Relaxed structures from a DFT study of these cases:
- an O vacancy with added H near the interface of amorphous HfO2 on amorphous InGa3Zn2O8
- an O vacancy near the interface of amorphous HfO2 on amorphous InGa3Zn2O8

They can include metastable forms and reference structures, such as a clean host or a free molecule. Learned potentials proposed many of the starting structures, and made any amorphous part.

A periodic cell (Ga30HHf40In10O159Zn20, charge +3), relaxed in r2SCAN:
260
Lattice="11 0 0 0 11 0 0 0 25.96" pbc="T T T"
O 6.318 8.397 0.003
Ga 0.881 4.846 0.219
O 0.639 1.329 0.373
Ga 1.834 9.358 0.56
O 4.535 5.742 0.725
O 4.301 10.988 0.657
O 0.582 8.032 0.815
O 3.474 8.463 0.914
Zn 4.781 1.888 0.997
O 10.293 5.832 0.959
In 9.744 2.438 1.096
O 7.716 9.959 1.334
Zn 7.294 0.85 1.737
O 1.853 5.506 1.702
O 7.201 5.874 1.719
Zn 7.105 7.973 1.792
In 9.804 9.823 1.847
O 1.044 10.364 1.942
Ga 1.414 1.296 2.127
O 6.236 2.622 2.14
Zn 5.733 4.579 2.086
Ga 4.521 9.773 2.096
O 3.169 2.024 2.176
Ga 0.529 6.781 2.288
O 9.071 7.79 2.338
O 0.603 3.036 2.379
O 9.343 0.868 2.481
Ga 8.919 5.612 2.534
In 3.483 6.769 2.466
O 8.919 3.727 2.558
Zn 2.652 3.836 2.706
O 5.248 8.075 2.861
O 5.791 0.055 2.998
O 1.728 7.865 3.176
O 4.262 4.897 3.378
O 3.362 10.165 3.479
Zn 7.569 2.877 3.615
O 10.61 5.8 3.575
Zn 4.067 1.007 3.693
Ga 1.525 9.674 3.739
Ga 0.186 4.07 3.886
O 10.323 9.651 4.018
O 1.19 0.765 4.068
O 8.191 6.057 4.294
In 10.102 0.81 4.508
In 9.08 7.951 4.495
Ga 6.765 10.645 4.484
O 1.92 4.24 4.588
Ga 5.473 7.873 4.708
O 7.118 8.878 4.708
O 3.481 6.883 4.883
O 8.047 0.955 4.967
O 10.265 2.967 5.042
O 6.655 3.542 5.118
Ga 3.491 5.035 5.16
O 3.718 1.968 5.26
Ga 7.228 5.193 5.546
O 1.643 9.349 5.609
O 5.894 6.424 5.723
O 5.906 0.225 6.012
In 1.921 1.294 6.004
Zn 5.114 2.87 6.137
Ga 2.766 8.031 6.1
O 4.58 8.69 6.35
O 9.746 7.913 6.477
O 10.839 0.36 6.579
Zn 0.003 9.36 6.635
Ga 7.488 1.096 6.785
Ga 10.465 3.393 6.807
O 4.11 4.493 6.841
Ga 4.739 10.38 7.112
O 1.09 2.691 7.34
O 10.508 5.143 7.311
O 7.919 5.202 7.289
O 3.054 0.073 7.405
Zn 5.668 7.252 7.404
O 6.322 2.308 7.59
O 9.126 2.309 7.604
Ga 9.116 6.616 7.615
O 2.043 7.446 7.7
O 8.337 10.779 7.865
Zn 0.942 5.913 8.173
Ga 9.98 0.633 8.258
O 7.409 7.64 8.256
In 7.714 3.591 8.647
O 5.758 10.368 8.648
Ga 4.29 4.667 8.722
O 0.369 9.874 8.681
O 4.557 6.639 8.883
Ga 7.454 9.413 8.864
Ga 2.185 10.384 8.873
Zn 1.814 2.676 9.039
Zn 5.482 1.519 9.182
O 10.194 6.906 9.232
O 3.79 2.937 9.261
Ga 2.855 7.415 9.422
O 6.048 4.594 9.624
O 2.341 5.514 9.584
O 3.427 9.197 9.556
O 1.977 0.827 9.968
Ga 10.703 8.701 9.994
O 9.976 1.063 10.133
O 7.209 2.009 10.072
In 6.34 6.628 10.18
O 8.94 9.345 10.166
O 8.867 4.137 10.437
O 6.436 8.803 10.498
O 1.317 7.851 10.621
Ga 4.878 9.891 10.604
Ga 9.54 5.852 10.653
O 4.883 0.714 10.811
O 1.12 3.2 10.801
Ga 8.312 0.881 10.995
Zn 0.625 0.434 11.232
In 3.35 2.006 11.248
O 8.15 6.825 11.24
Ga 1.806 4.923 11.285
Zn 7.159 3.434 11.492
Ga 7.939 8.773 11.702
In 10.27 2.973 11.819
O 10.896 5.248 11.777
O 5.064 6.56 11.851
O 0.059 9.661 11.865
O 3.294 3.974 11.967
O 7.737 10.669 12.246
O 4.506 9.252 12.288
O 8.387 2.108 12.49
Ga 4.684 4.963 12.539
Ga 1.11 8.149 12.476
O 2.831 0.791 12.828
O 2.011 6.289 12.819
O 0.146 1.294 12.933
O 6.12 3.92 12.969
Zn 5.648 7.944 13.139
O 10.515 7.546 13.381
O 7.519 8.243 13.399
Zn 10.166 10.445 13.393
Zn 3.578 10.059 13.614
Hf 0.169 5.726 13.822
O 10.367 3.787 13.929
Hf 7.343 0.847 14.065
O 2.073 8.583 14.052
Hf 1.744 1.118 14.427
O 4.251 5.219 14.39
H 10.837 3.081 14.453
Zn 8.768 7.436 14.566
Hf 3.124 6.884 14.696
O 5.679 1.946 14.837
O 8.814 10.709 14.759
O 4.828 7.943 14.922
Hf 5.629 3.938 15.092
O 0.377 10.64 15.078
O 6.036 10.552 15.17
O 8.427 2.184 15.302
O 1.533 5.633 15.296
O 9.84 5.92 15.378
O 2.989 10.704 15.374
O 2.98 2.362 15.484
O 7.238 5.013 15.51
O 0.393 2.129 15.659
Hf 9.012 4.105 15.872
Hf 9.856 0.862 16.115
O 7.881 7.846 16.228
Hf 1.382 9.307 16.241
Hf 4.626 0.788 16.252
Hf 6.09 8.848 16.373
O 2.586 7.596 16.577
O 10.861 8 16.734
O 10.905 4.129 16.989
Hf 1.804 2.972 17.114
O 5.356 3.994 17.071
Hf 0.688 6.151 17.137
O 4.668 9.849 17.473
O 10.036 10.367 17.489
O 5.989 1.216 17.648
O 5.401 7.255 17.584
O 8.387 4.317 17.708
Hf 6.761 5.673 17.833
Hf 9.003 8.501 17.826
O 3.484 1.863 17.897
O 9.479 1.86 17.86
O 2.05 10.046 17.88
O 2.157 4.826 17.969
O 7.322 9.678 17.964
Hf 3.606 8.107 18.424
O 1.007 1.724 18.466
O 8.161 6.843 18.738
Hf 5.261 2.861 18.829
Hf 10.053 3.652 18.921
O 10.712 5.744 18.894
O 1.616 7.501 18.965
Hf 10.146 0.447 19.231
Hf 6.519 0.066 19.341
Hf 2.703 0.481 19.334
O 6.041 4.81 19.433
O 10.096 8.417 19.561
O 3.792 6.467 19.669
O 6.947 2.141 19.812
O 4.666 0.948 19.98
Hf 1.784 5.627 19.954
O 3.382 9.454 20.009
O 8.444 10.832 20.132
O 8.837 4.506 20.242
O 0.811 10.767 20.165
O 0.75 3.879 20.26
O 9.907 2.087 20.445
O 4.184 3.455 20.445
Hf 9.437 6.476 20.477
Hf 0.889 8.758 20.554
O 6.199 9.81 20.969
O 2.371 1.615 21.08
Hf 4.731 5.347 21.206
O 0.402 6.757 21.267
O 8.076 7.697 21.339
Hf 7.612 3.284 21.352
Hf 0.573 2.306 21.56
O 2.652 5.575 21.759
Hf 8.154 9.634 21.849
Hf 4.396 9.061 21.867
O 10.326 9.461 21.946
Hf 4.205 2.034 22.037
O 6.63 4.918 21.989
O 5.31 7.202 22.003
O 2.308 8.425 22.078
O 9.125 5.683 22.447
O 6.223 2.147 22.507
O 4.214 10.976 22.507
O 4.252 3.995 22.914
O 8.709 2.823 22.967
Hf 7.253 6.685 22.97
O 0.481 3.502 23.126
Hf 1.653 6.764 23.106
O 0.464 0.943 23.221
O 7.25 8.71 23.509
O 8.729 10.759 23.505
Hf 10.722 10.157 23.781
Hf 9.65 4.409 23.92
O 3.176 1.726 24.006
O 0.36 8.201 23.968
O 4.293 8.93 24.002
Hf 7.105 2.195 24.432
O 3.128 6.375 24.403
O 0.333 5.791 24.52
O 5.821 5.977 24.467
Hf 3.936 10.866 24.558
O 6.082 0.301 24.668
Hf 1.278 2.199 24.676
O 8.529 6.517 24.718
Hf 4.158 4.493 24.816
O 1.923 10.289 24.947
O 8.037 3.913 25.102
Hf 7.528 9.978 25.174
O 5.425 2.995 25.405
Hf 10.22 7.359 25.415
Hf 4.661 7.473 25.369
O 10.687 3.498 25.533
O 2.344 3.83 25.484
O 9.641 9.413 25.525
Zn 7.216 5.487 25.825
O 8.21 1.252 25.888

A periodic cell (Ga30HHf40In10O159Zn20, charge +3), relaxed in r2SCAN:
260
Lattice="11 0 0 0 11 0 0 0 25.96" pbc="T T T"
Ga 0.887 4.798 0.274
O 0.66 1.306 0.365
Ga 1.86 9.312 0.569
O 4.57 5.696 0.735
O 4.31 10.984 0.667
O 0.653 7.95 0.782
O 3.521 8.441 0.918
Zn 4.801 1.877 1.027
O 10.296 5.783 0.989
In 9.735 2.441 1.087
O 7.697 9.963 1.335
Zn 7.293 0.859 1.715
O 1.879 5.502 1.726
O 7.225 5.869 1.71
Zn 7.136 7.966 1.799
In 9.806 9.851 1.828
O 1.056 10.344 1.917
Ga 1.428 1.303 2.111
Zn 5.768 4.582 2.142
Ga 4.537 9.779 2.108
O 3.186 2.031 2.194
O 6.254 2.627 2.151
O 0.621 3.061 2.339
Ga 0.541 6.775 2.299
O 9.123 7.807 2.288
O 9.351 0.875 2.459
Ga 8.933 5.591 2.538
In 3.49 6.793 2.484
O 8.912 3.713 2.565
Zn 2.703 3.844 2.734
O 5.276 8.09 2.857
O 5.782 0.075 2.989
O 1.721 7.878 3.18
O 4.282 4.956 3.406
O 3.361 10.162 3.479
O 10.612 5.806 3.587
Zn 4.058 1.002 3.727
Zn 7.584 2.844 3.65
Ga 1.51 9.688 3.726
Ga 0.221 4.081 3.864
O 1.187 0.782 4.032
O 10.334 9.682 3.984
O 8.179 6.119 4.253
In 10.104 0.836 4.486
In 9.114 7.986 4.465
Ga 6.787 10.69 4.46
O 1.942 4.288 4.576
Ga 5.496 7.941 4.705
O 7.153 8.93 4.686
O 8.033 1.057 4.894
O 3.473 6.971 4.9
O 10.287 2.993 5.012
O 6.603 3.611 5.082
Ga 3.476 5.132 5.177
O 3.684 1.951 5.298
Ga 7.212 5.251 5.499
O 1.655 9.433 5.608
O 5.887 6.484 5.711
O 5.91 0.304 5.96
In 1.897 1.216 6.013
Zn 5.043 2.963 6.128
Ga 2.807 8.143 6.125
O 4.625 8.777 6.337
O 9.765 7.973 6.447
O 10.819 0.361 6.545
Ga 7.455 1.225 6.724
Zn 0.049 9.376 6.711
Ga 10.481 3.478 6.767
O 4.077 4.59 6.855
Ga 4.79 10.47 7.108
O 7.943 5.292 7.218
O 1.042 2.648 7.307
O 10.574 5.228 7.256
O 3.078 0.059 7.445
Zn 5.689 7.312 7.395
O 6.283 2.41 7.548
O 9.073 2.417 7.494
Ga 9.136 6.681 7.578
O 2.095 7.595 7.747
O 8.307 10.868 7.745
Ga 9.912 0.771 8.142
Zn 0.986 6.022 8.154
O 7.397 7.734 8.261
In 7.661 3.709 8.581
O 0.482 9.865 8.7
O 5.771 10.501 8.652
Ga 4.24 4.769 8.759
Ga 7.445 9.538 8.807
Zn 1.902 2.683 8.933
O 4.57 6.769 8.888
Ga 2.277 10.397 8.957
Zn 5.432 1.654 9.179
O 3.815 2.994 9.214
O 10.218 6.988 9.169
O 2.404 5.588 9.539
Ga 2.886 7.509 9.494
O 6.026 4.734 9.644
O 3.469 9.281 9.855
O 1.984 0.865 9.99
O 9.969 1.138 9.97
O 7.166 2.15 10.03
Ga 10.726 8.714 9.964
O 8.941 9.398 10.051
O 8.901 4.304 10.21
In 6.308 6.771 10.189
O 6.407 8.943 10.527
Ga 9.537 5.966 10.593
O 1.227 3.297 10.654
O 1.329 7.834 10.658
O 4.825 0.891 10.829
Ga 4.936 10.08 10.802
Zn 0.512 0.319 11.038
Ga 8.372 1.183 10.984
O 8.144 6.926 11.229
In 3.25 2.105 11.312
Ga 1.846 4.999 11.258
Zn 7.199 3.654 11.425
In 10.41 3.127 11.643
Ga 7.974 8.864 11.592
O 10.902 5.368 11.691
O 3.427 4.136 11.81
O 10.93 9.533 11.83
O 5 6.836 11.9
O 7.926 10.846 12.182
O 8.559 2.515 12.305
Ga 4.694 5.18 12.533
Ga 1.03 8.103 12.543
O 10.847 1.16 12.624
O 4.997 9.948 12.7
O 2.027 6.317 12.827
O 6.157 4.142 12.921
O 2.589 0.983 12.954
Zn 9.858 10.568 13.111
Zn 5.628 8.164 13.222
O 7.515 8.479 13.32
O 0.818 3.594 13.38
O 10.549 7.412 13.618
Zn 3.402 10.342 13.663
Hf 0.311 5.493 13.812
O 2.172 8.671 13.968
Hf 6.946 0.377 14.073
Hf 1.16 1.739 14.162
H 8.581 5.304 14.245
O 5.381 1.759 14.441
O 4.221 5.234 14.4
O 9.416 4.874 14.476
Zn 8.929 8.042 14.534
Hf 3.164 6.976 14.725
O 8.756 10.3 14.706
Hf 5.525 3.766 14.912
O 4.916 7.908 15
O 0.453 10.898 15.132
O 7.943 1.714 15.281
O 10.476 2.241 15.284
O 1.527 5.806 15.358
O 5.933 10.458 15.452
O 2.499 2.267 15.598
O 3.18 10.556 15.619
O 7.103 4.574 15.749
Hf 9.66 0.56 16.003
Hf 8.95 3.44 15.965
Hf 4.459 1.033 16.199
O 7.944 7.623 16.212
Hf 1.509 9.53 16.255
Hf 6.15 8.732 16.565
O 4.787 3.184 16.675
O 2.677 7.674 16.651
O 10.897 7.885 16.666
O 0.175 4.138 16.944
Hf 1.941 3.055 17.337
Hf 0.964 6.242 17.283
O 5.448 7.041 17.534
O 10.244 10.295 17.493
O 5.86 1.017 17.645
O 8.74 4.454 17.617
Hf 7.066 5.693 17.627
O 9.325 1.863 17.665
Hf 9.198 8.412 17.814
O 7.574 9.675 17.815
O 3.358 1.678 18.048
O 2.077 10.075 17.989
O 2.385 4.884 18.124
O 5.012 9.509 18.118
O 0.758 1.923 18.503
Hf 3.738 7.938 18.537
Hf 5.27 2.704 18.771
O 6.154 4.507 18.815
O 8.27 6.843 18.757
Hf 10.213 3.649 18.866
O 10.847 5.709 18.937
O 1.713 7.439 19.026
Hf 10.122 0.502 19.156
Hf 6.48 10.865 19.283
Hf 2.752 0.345 19.495
O 10.213 8.345 19.559
O 6.961 1.981 19.761
O 3.9 6.401 19.846
O 4.686 0.858 20.069
Hf 1.825 5.589 20.095
O 3.265 9.367 20.149
O 8.48 10.724 20.074
O 8.893 4.463 20.178
O 0.744 10.82 20.196
O 0.803 3.857 20.339
O 9.838 2.095 20.431
O 4.37 3.445 20.472
Hf 9.504 6.416 20.488
Hf 0.95 8.766 20.612
O 6.22 9.717 20.999
O 2.395 1.636 21.115
Hf 7.701 3.161 21.245
O 0.459 6.75 21.318
O 8.139 7.653 21.329
Hf 4.714 5.279 21.413
Hf 0.546 2.221 21.565
O 6.695 4.873 21.806
Hf 8.201 9.591 21.834
O 2.653 5.506 21.902
Hf 4.415 9.003 21.941
Hf 4.266 1.979 22.048
O 10.378 9.42 21.964
O 5.351 7.153 22.099
O 2.316 8.396 22.199
O 9.173 5.631 22.427
O 6.276 2.106 22.481
O 4.225 10.93 22.531
O 8.732 2.789 22.944
Hf 7.307 6.634 22.95
O 4.296 3.932 22.985
O 0.488 3.441 23.121
O 0.493 0.892 23.227
Hf 1.65 6.742 23.202
O 7.329 8.644 23.511
O 8.758 10.721 23.5
Hf 10.742 10.115 23.809
Hf 9.669 4.367 23.917
O 3.199 1.688 24.028
O 0.318 8.152 24.005
O 4.34 8.9 24.045
Hf 7.132 2.154 24.407
O 5.86 5.906 24.456
O 3.16 6.345 24.455
O 0.341 5.749 24.569
Hf 3.943 10.84 24.587
O 6.099 0.262 24.655
Hf 1.299 2.177 24.672
O 8.562 6.422 24.699
Hf 4.18 4.448 24.901
O 1.939 10.231 24.947
O 8.063 3.853 25.105
Hf 7.546 9.949 25.17
O 5.455 2.946 25.414
Hf 4.717 7.424 25.383
O 10.703 3.465 25.53
O 2.357 3.793 25.523
Hf 10.202 7.319 25.466
O 9.654 9.389 25.559
Zn 7.238 5.425 25.83
O 8.232 1.212 25.867
O 6.385 8.337 25.948

A periodic cell (Ga30HHf40In10O159Zn20, charge +3), relaxed in r2SCAN:
260
Lattice="11 0 0 0 11 0 0 0 25.96" pbc="T T T"
Ga 0.9 4.812 0.25
O 0.661 1.305 0.36
Ga 1.865 9.315 0.561
O 4.574 5.7 0.735
O 4.326 10.979 0.665
O 0.656 7.955 0.781
O 3.524 8.44 0.915
Zn 4.806 1.876 1.012
O 10.3 5.793 0.981
In 9.746 2.437 1.081
O 7.702 9.96 1.334
Zn 7.297 0.853 1.716
O 1.877 5.494 1.722
O 7.229 5.862 1.707
Zn 7.137 7.96 1.795
In 9.805 9.844 1.831
O 1.053 10.338 1.918
Ga 1.427 1.292 2.107
Zn 5.766 4.574 2.122
Ga 4.54 9.769 2.103
O 3.186 2.019 2.182
O 6.255 2.618 2.153
Ga 0.541 6.769 2.294
O 9.118 7.801 2.3
O 0.621 3.043 2.351
O 9.353 0.871 2.465
Ga 8.937 5.585 2.531
In 3.494 6.777 2.469
O 8.923 3.707 2.564
Zn 2.69 3.831 2.722
O 5.274 8.076 2.858
O 5.787 0.061 2.996
O 1.726 7.866 3.18
O 4.28 4.929 3.398
O 3.363 10.153 3.476
Zn 7.59 2.84 3.643
O 10.615 5.796 3.584
Zn 4.065 0.995 3.705
Ga 1.516 9.677 3.722
Ga 0.21 4.068 3.867
O 1.186 0.768 4.034
O 10.328 9.667 3.998
O 8.181 6.095 4.258
In 10.099 0.823 4.487
In 9.104 7.968 4.469
Ga 6.779 10.668 4.471
O 1.936 4.259 4.58
Ga 5.487 7.917 4.705
O 7.143 8.906 4.698
O 8.032 1.021 4.92
O 3.472 6.936 4.895
O 10.277 2.978 5.019
O 6.624 3.585 5.093
Ga 3.479 5.095 5.167
O 3.698 1.943 5.278
Ga 7.213 5.233 5.504
O 1.646 9.408 5.604
O 5.884 6.463 5.715
O 5.911 0.262 5.987
In 1.9 1.24 5.992
Zn 5.067 2.927 6.113
Ga 2.786 8.105 6.106
O 4.601 8.747 6.343
O 10.812 0.358 6.549
O 9.751 7.942 6.458
Ga 7.461 1.174 6.749
Zn 0.018 9.368 6.666
Ga 10.464 3.44 6.778
O 4.08 4.546 6.849
Ga 4.761 10.438 7.115
O 7.915 5.269 7.237
O 1.053 2.653 7.306
O 10.532 5.189 7.281
O 3.057 0.073 7.43
Zn 5.682 7.296 7.396
O 9.076 2.369 7.525
O 6.276 2.365 7.558
Ga 9.109 6.661 7.599
O 2.054 7.555 7.72
O 8.303 10.83 7.803
Zn 0.951 5.999 8.136
Ga 9.927 0.709 8.181
O 7.39 7.707 8.274
In 7.651 3.667 8.582
Ga 4.258 4.745 8.736
O 0.399 9.889 8.689
O 5.742 10.455 8.667
Zn 1.899 2.681 8.939
O 4.553 6.728 8.877
Ga 7.427 9.499 8.855
Ga 2.211 10.395 8.912
Zn 5.423 1.607 9.184
O 10.189 6.96 9.199
O 3.81 2.991 9.263
O 2.372 5.576 9.54
Ga 2.856 7.484 9.455
O 6.023 4.693 9.642
O 3.426 9.255 9.728
O 1.963 0.85 9.983
O 9.938 1.135 10.025
O 7.151 2.105 10.035
Ga 10.688 8.719 9.978
O 8.919 9.385 10.123
O 8.883 4.254 10.221
In 6.298 6.731 10.195
O 6.403 8.902 10.539
Ga 9.518 5.925 10.622
O 1.289 7.854 10.63
O 1.192 3.286 10.65
Ga 4.874 10.007 10.734
O 4.825 0.833 10.837
Ga 8.298 1.078 11.003
Zn 0.542 0.335 11.114
Ga 1.795 5.01 11.235
O 8.128 6.885 11.239
In 3.26 2.058 11.303
Zn 7.129 3.584 11.447
In 10.307 3.033 11.487
O 10.843 5.232 11.741
Ga 7.946 8.827 11.668
O 3.306 4.071 11.948
O 4.992 6.77 11.878
O 10.955 9.599 11.863
O 7.828 10.79 12.229
O 8.474 2.423 12.341
Ga 4.638 5.148 12.547
Ga 1.053 8.13 12.518
O 4.721 9.691 12.55
O 10.842 1.248 12.659
O 2.022 6.334 12.764
O 6.086 4.096 12.925
O 2.567 0.974 12.951
Zn 5.634 8.129 13.205
Zn 9.889 10.535 13.215
H 2.084 3.802 13.277
O 7.546 8.337 13.388
O 1.143 3.637 13.512
O 10.556 7.439 13.493
Zn 3.382 10.313 13.687
Hf 0.239 5.582 13.82
O 2.104 8.678 14.005
Hf 7.034 0.619 14.114
Hf 1.174 1.612 14.248
O 4.181 5.261 14.409
Zn 8.734 7.269 14.449
O 5.338 1.848 14.473
O 9.457 5.223 14.606
Hf 3.146 7.027 14.727
O 8.687 10.556 14.728
Hf 5.514 3.837 14.969
O 4.907 7.948 14.996
O 0.383 10.912 15.139
O 10.476 2.341 15.243
O 7.922 1.971 15.344
O 1.503 5.878 15.336
O 5.938 10.549 15.366
O 2.502 2.279 15.621
O 3.111 10.605 15.61
Hf 8.993 3.723 15.832
O 7.056 4.719 15.777
Hf 9.615 0.727 16.067
Hf 4.453 1.046 16.199
O 7.917 7.586 16.244
Hf 1.432 9.535 16.305
Hf 6.165 8.802 16.507
O 4.742 3.239 16.709
O 2.674 7.711 16.651
O 10.918 7.909 16.671
O 0.217 4.157 16.959
Hf 0.976 6.25 17.283
Hf 1.988 3.08 17.366
O 5.462 7.125 17.544
O 10.285 10.335 17.461
O 5.894 1.073 17.624
O 8.752 4.494 17.592
Hf 7.063 5.767 17.647
O 9.351 1.855 17.779
Hf 9.207 8.446 17.776
O 7.596 9.728 17.762
O 3.387 1.674 18.05
O 5.009 9.591 18.042
O 2.09 10.059 18.014
O 2.414 4.93 18.122
O 0.806 1.927 18.506
Hf 3.75 7.996 18.52
Hf 5.297 2.743 18.766
Hf 10.214 3.639 18.844
O 6.15 4.561 18.839
O 8.296 6.892 18.771
O 10.856 5.73 18.931
O 1.725 7.463 19.026
Hf 10.143 0.483 19.184
Hf 6.492 10.902 19.258
Hf 2.778 0.361 19.498
O 10.229 8.4 19.533
O 6.981 2.011 19.763
O 3.915 6.447 19.837
O 4.718 0.879 20.066
Hf 1.839 5.615 20.086
O 3.314 9.389 20.143
O 8.476 10.734 20.068
O 8.908 4.472 20.159
O 0.787 10.837 20.22
O 0.821 3.873 20.318
O 9.869 2.093 20.449
O 4.369 3.457 20.461
Hf 9.521 6.426 20.472
Hf 0.963 8.782 20.596
O 6.229 9.719 20.968
O 2.427 1.649 21.116
Hf 7.728 3.176 21.247
O 0.468 6.771 21.311
O 8.163 7.662 21.336
Hf 4.733 5.296 21.375
Hf 0.58 2.243 21.555
O 6.709 4.883 21.801
Hf 8.2 9.601 21.825
O 2.675 5.526 21.89
Hf 4.441 9.012 21.931
Hf 4.292 1.993 22.041
O 10.379 9.439 21.954
O 5.371 7.159 22.098
O 2.336 8.412 22.184
O 9.184 5.625 22.415
O 6.298 2.118 22.482
O 4.252 10.94 22.529
Hf 7.317 6.639 22.941
O 8.749 2.792 22.952
O 4.315 3.947 22.968
O 0.508 3.453 23.12
O 0.506 0.904 23.222
Hf 1.669 6.762 23.187
O 7.322 8.656 23.504
O 8.759 10.73 23.498
Hf 10.742 10.131 23.794
Hf 9.684 4.373 23.911
O 3.216 1.698 24.027
O 0.334 8.17 23.997
O 4.35 8.907 24.042
Hf 7.151 2.161 24.406
O 5.87 5.911 24.457
O 3.168 6.352 24.451
O 0.355 5.763 24.558
Hf 3.957 10.847 24.58
O 6.112 0.272 24.66
Hf 1.312 2.18 24.669
O 8.573 6.434 24.689
Hf 4.192 4.452 24.881
O 1.954 10.244 24.948
O 8.08 3.861 25.107
Hf 7.552 9.949 25.165
O 5.469 2.956 25.413
Hf 4.724 7.428 25.374
O 10.719 3.472 25.529
O 2.37 3.8 25.514
Hf 10.214 7.33 25.45
O 9.658 9.392 25.554
Zn 7.252 5.434 25.823
O 8.245 1.218 25.872
O 6.393 8.337 25.947
